Relaxed structures from a DFT study of these cases:
- MoO2Cl2 adsorbed on bare Ir(111)
- the reaction MoO2Cl2 → MoO2Cl* + Cl* on bare Ir(111)

They can include metastable forms and reference structures, such as a clean host or a free molecule. Learned potentials proposed many of the starting structures, and made any amorphous part.

A slab (Cl2Ir64MoO2), relaxed in r2SCAN+rVV10 with the first 32 atoms held:
69
Lattice="10.8437 0 0 -5.4218 9.3909 0 0 0 25" pbc="T T F"
Ir 0 1.565 6
Ir 2.711 1.565 6
Ir 5.422 1.565 6
Ir 8.133 1.565 6
Ir -1.356 3.913 6
Ir 1.356 3.913 6
Ir 4.066 3.913 6
Ir 6.777 3.913 6
Ir -2.711 6.261 6
Ir 0 6.261 6
Ir 2.711 6.261 6
Ir 5.422 6.261 6
Ir -4.066 8.608 6
Ir -1.356 8.608 6
Ir 1.356 8.608 6
Ir 4.066 8.608 6
Ir 1.356 0.783 8.214
Ir 4.066 0.783 8.214
Ir 6.777 0.783 8.214
Ir 9.488 0.783 8.214
Ir 0 3.13 8.214
Ir 2.711 3.13 8.214
Ir 5.422 3.13 8.214
Ir 8.133 3.13 8.214
Ir -1.356 5.478 8.214
Ir 1.356 5.478 8.214
Ir 4.066 5.478 8.214
Ir 6.777 5.478 8.214
Ir -2.711 7.826 8.214
Ir 0 7.826 8.214
Ir 2.711 7.826 8.214
Ir 5.422 7.826 8.214
Ir 0.004 0.003 10.377
Ir 8.135 0 10.383
Ir -1.351 2.348 10.382
Ir 1.366 2.341 10.408
Ir 4.045 2.335 10.417
Ir 6.769 2.352 10.378
Ir -2.717 4.718 10.408
Ir -0.005 4.698 10.383
Ir 2.707 4.695 10.384
Ir 5.42 4.703 10.389
Ir -4.062 7.049 10.4
Ir 1.346 7.046 10.38
Ir 4.069 7.045 10.383
Ir -1.374 7.053 10.442
Ir -2.712 9.39 10.44
Ir -0.012 9.39 10.395
Ir 1.392 8.604 12.55
Ir -0.041 1.575 12.552
Ir 2.72 1.606 12.649
Ir 5.454 1.592 12.552
Ir 8.13 1.569 12.561
Ir -1.346 3.898 12.56
Ir 1.354 3.933 12.559
Ir 4.069 3.927 12.563
Ir 6.773 3.893 12.556
Ir -2.72 6.233 12.637
Ir 0.033 6.234 12.558
Ir 2.711 6.261 12.562
Ir 5.39 6.255 12.557
Ir -4.129 8.596 12.637
Ir 4.059 8.611 12.562
Ir -1.281 8.596 12.651
O 2.45 1.46 14.679
Mo -3.275 9.085 14.883
Cl -3.024 6.378 14.993
Cl -0.891 8.736 15.06
O -4.42 8.917 16.099

A slab (Cl2Ir64MoO2), relaxed in r2SCAN+rVV10 with the first 32 atoms held:
69
Lattice="10.8437 0 0 -5.4218 9.3909 0 0 0 25" pbc="T T F"
Ir 0 1.565 6
Ir 2.711 1.565 6
Ir 5.422 1.565 6
Ir 8.133 1.565 6
Ir -1.356 3.913 6
Ir 1.356 3.913 6
Ir 4.066 3.913 6
Ir 6.777 3.913 6
Ir -2.711 6.261 6
Ir 0 6.261 6
Ir 2.711 6.261 6
Ir 5.422 6.261 6
Ir -4.066 8.608 6
Ir -1.356 8.608 6
Ir 1.356 8.608 6
Ir 4.066 8.608 6
Ir 1.356 0.783 8.214
Ir 4.066 0.783 8.214
Ir 6.777 0.783 8.214
Ir 9.488 0.783 8.214
Ir 0 3.13 8.214
Ir 2.711 3.13 8.214
Ir 5.422 3.13 8.214
Ir 8.133 3.13 8.214
Ir -1.356 5.478 8.214
Ir 1.356 5.478 8.214
Ir 4.066 5.478 8.214
Ir 6.777 5.478 8.214
Ir -2.711 7.826 8.214
Ir 0 7.826 8.214
Ir 2.711 7.826 8.214
Ir 5.422 7.826 8.214
Ir -0.004 0.007 10.386
Ir 2.707 0.011 10.383
Ir -1.354 2.354 10.382
Ir 1.358 2.356 10.377
Ir 4.06 2.361 10.401
Ir 6.771 2.351 10.382
Ir -2.705 4.695 10.387
Ir 0.007 4.701 10.406
Ir 5.402 4.692 10.409
Ir -1.345 7.036 10.398
Ir 1.354 7.026 10.44
Ir 4.047 7.034 10.409
Ir 6.77 7.044 10.377
Ir -0.001 9.388 10.381
Ir 2.707 9.389 10.383
Ir 2.707 4.692 10.453
Ir 2.692 1.538 12.553
Ir 5.44 1.548 12.553
Ir -0.002 1.56 12.566
Ir 8.131 1.567 12.562
Ir -1.374 3.888 12.557
Ir 4.112 3.888 12.642
Ir 6.797 3.913 12.555
Ir -2.735 6.268 12.551
Ir -0.039 6.281 12.618
Ir 2.746 6.334 12.646
Ir 5.455 6.284 12.553
Ir -4.062 8.606 12.561
Ir -1.366 8.629 12.554
Ir 4.082 8.639 12.558
Ir 1.354 8.651 12.557
Ir 1.314 3.851 12.684
O 2.76 6.322 14.685
Mo 1.926 4.726 14.923
Cl 4.116 3.658 15.03
Cl -0.176 6.101 14.986
O 1.428 4.032 16.381

A slab (Cl2Ir64MoO2), relaxed in r2SCAN+rVV10 with the first 32 atoms held:
69
Lattice="10.8437 0 0 -5.4218 9.3909 0 0 0 25" pbc="T T F"
Ir 0 1.565 6
Ir 2.711 1.565 6
Ir 5.422 1.565 6
Ir 8.133 1.565 6
Ir -1.356 3.913 6
Ir 1.356 3.913 6
Ir 4.066 3.913 6
Ir 6.777 3.913 6
Ir -2.711 6.261 6
Ir 0 6.261 6
Ir 2.711 6.261 6
Ir 5.422 6.261 6
Ir -4.066 8.608 6
Ir -1.356 8.608 6
Ir 1.356 8.608 6
Ir 4.066 8.608 6
Ir 1.356 0.783 8.214
Ir 4.066 0.783 8.214
Ir 6.777 0.783 8.214
Ir 9.488 0.783 8.214
Ir 0 3.13 8.214
Ir 2.711 3.13 8.214
Ir 5.422 3.13 8.214
Ir 8.133 3.13 8.214
Ir -1.356 5.478 8.214
Ir 1.356 5.478 8.214
Ir 4.066 5.478 8.214
Ir 6.777 5.478 8.214
Ir -2.711 7.826 8.214
Ir 0 7.826 8.214
Ir 2.711 7.826 8.214
Ir 5.422 7.826 8.214
Ir 2.705 0.001 10.386
Ir 5.423 0.005 10.385
Ir 8.133 0.002 10.401
Ir 10.828 0 10.412
Ir 1.344 2.346 10.39
Ir 4.072 2.349 10.391
Ir 9.477 2.345 10.39
Ir 6.776 2.351 10.401
Ir -0.01 4.692 10.391
Ir 2.711 4.699 10.384
Ir 5.431 4.688 10.413
Ir 8.121 4.686 10.412
Ir -1.36 7.042 10.386
Ir 6.771 7.043 10.389
Ir 1.356 7.053 10.391
Ir 4.062 7.06 10.413
Ir 5.396 1.547 12.565
Ir 0.021 1.588 12.565
Ir 2.71 1.566 12.565
Ir 8.137 1.568 12.638
Ir -1.327 3.921 12.566
Ir 1.363 3.917 12.565
Ir 4.045 3.913 12.561
Ir 6.774 3.919 12.632
Ir 2.699 6.243 12.561
Ir -2.702 6.281 12.561
Ir 0 6.26 12.566
Ir 5.425 6.264 12.558
Ir -4.046 8.607 12.562
Ir -1.36 8.607 12.565
Ir 1.326 8.597 12.564
Ir 4.07 8.603 12.632
Cl 6.863 3.728 15.011
Cl 3.946 8.779 15.011
Mo 8.106 1.551 15.19
O 6.863 0.837 16.09
O 9.323 2.255 16.131

A slab (Cl2Ir64MoO2), relaxed in r2SCAN+rVV10 with the first 32 atoms held:
69
Lattice="10.8437 0 0 -5.4218 9.3909 0 0 0 25" pbc="T T F"
Ir 0 1.565 6
Ir 2.711 1.565 6
Ir 5.422 1.565 6
Ir 8.133 1.565 6
Ir -1.356 3.913 6
Ir 1.356 3.913 6
Ir 4.066 3.913 6
Ir 6.777 3.913 6
Ir -2.711 6.261 6
Ir 0 6.261 6
Ir 2.711 6.261 6
Ir 5.422 6.261 6
Ir -4.066 8.608 6
Ir -1.356 8.608 6
Ir 1.356 8.608 6
Ir 4.066 8.608 6
Ir 1.356 0.783 8.214
Ir 4.066 0.783 8.214
Ir 6.777 0.783 8.214
Ir 9.488 0.783 8.214
Ir 0 3.13 8.214
Ir 2.711 3.13 8.214
Ir 5.422 3.13 8.214
Ir 8.133 3.13 8.214
Ir -1.356 5.478 8.214
Ir 1.356 5.478 8.214
Ir 4.066 5.478 8.214
Ir 6.777 5.478 8.214
Ir -2.711 7.826 8.214
Ir 0 7.826 8.214
Ir 2.711 7.826 8.214
Ir 5.422 7.826 8.214
Ir 0.002 0 10.383
Ir 8.127 0.005 10.376
Ir -1.36 2.371 10.412
Ir 1.35 2.353 10.381
Ir 4.064 2.35 10.384
Ir 6.777 2.375 10.421
Ir -2.711 4.702 10.419
Ir -0.016 4.707 10.444
Ir 2.705 4.697 10.382
Ir 5.431 4.691 10.408
Ir -1.358 7.034 10.407
Ir 1.335 7.037 10.403
Ir 4.069 7.041 10.38
Ir 6.778 7.038 10.38
Ir -2.711 9.387 10.384
Ir -0.007 9.389 10.389
Ir 0.018 1.536 12.558
Ir 5.409 1.548 12.562
Ir 8.132 1.522 12.555
Ir 2.71 1.562 12.565
Ir -1.3 3.848 12.639
Ir 1.393 3.89 12.56
Ir 4.043 3.904 12.558
Ir -2.739 6.317 12.64
Ir 0.03 6.287 12.627
Ir 2.733 6.258 12.556
Ir 5.394 6.292 12.555
Ir -4.069 8.608 12.564
Ir -1.373 8.63 12.559
Ir 1.372 8.626 12.554
Ir 4.063 8.607 12.561
Ir 6.724 3.878 12.651
O -1.386 3.806 14.7
O 6.704 4.055 14.724
Mo -2.662 5.046 14.76
Cl -0.092 6.491 14.956
Cl -3.071 6.32 16.583

A slab (Cl2Ir64MoO2), relaxed in r2SCAN+rVV10 with the first 32 atoms held:
69
Lattice="10.8437 0 0 -5.4218 9.3909 0 0 0 25" pbc="T T F"
Ir 0 1.565 6
Ir 2.711 1.565 6
Ir 5.422 1.565 6
Ir 8.133 1.565 6
Ir -1.356 3.913 6
Ir 1.356 3.913 6
Ir 4.066 3.913 6
Ir 6.777 3.913 6
Ir -2.711 6.261 6
Ir 0 6.261 6
Ir 2.711 6.261 6
Ir 5.422 6.261 6
Ir -4.066 8.608 6
Ir -1.356 8.608 6
Ir 1.356 8.608 6
Ir 4.066 8.608 6
Ir 1.356 0.783 8.214
Ir 4.066 0.783 8.214
Ir 6.777 0.783 8.214
Ir 9.488 0.783 8.214
Ir 0 3.13 8.214
Ir 2.711 3.13 8.214
Ir 5.422 3.13 8.214
Ir 8.133 3.13 8.214
Ir -1.356 5.478 8.214
Ir 1.356 5.478 8.214
Ir 4.066 5.478 8.214
Ir 6.777 5.478 8.214
Ir -2.711 7.826 8.214
Ir 0 7.826 8.214
Ir 2.711 7.826 8.214
Ir 5.422 7.826 8.214
Ir 2.713 0 10.376
Ir 6.776 2.347 10.382
Ir 9.484 2.345 10.382
Ir 1.353 2.359 10.383
Ir 4.065 2.355 10.385
Ir -2.711 4.699 10.382
Ir 0.001 4.71 10.401
Ir 2.703 4.703 10.377
Ir 5.416 4.701 10.381
Ir -1.339 7.04 10.411
Ir 4.054 7.048 10.406
Ir 6.767 7.044 10.386
Ir 0.014 9.382 10.409
Ir 2.707 9.374 10.441
Ir 5.405 9.384 10.398
Ir 1.357 7.041 10.455
Ir 0.011 1.589 12.555
Ir 2.708 1.563 12.561
Ir 5.405 1.594 12.558
Ir 8.133 1.61 12.558
Ir -1.375 3.896 12.553
Ir 1.374 3.887 12.552
Ir 4.069 3.909 12.565
Ir 6.777 3.917 12.562
Ir -0.044 6.235 12.64
Ir 5.44 6.236 12.557
Ir -2.732 6.263 12.555
Ir -4.041 8.615 12.551
Ir -1.389 8.633 12.554
Ir 4.106 8.631 12.621
Ir 1.319 8.683 12.646
Ir 2.754 6.198 12.688
O 1.308 8.675 14.686
Mo 2.164 7.09 14.925
Cl -0.032 6.011 15.024
Cl 4.251 8.464 14.992
O 2.641 6.389 16.387
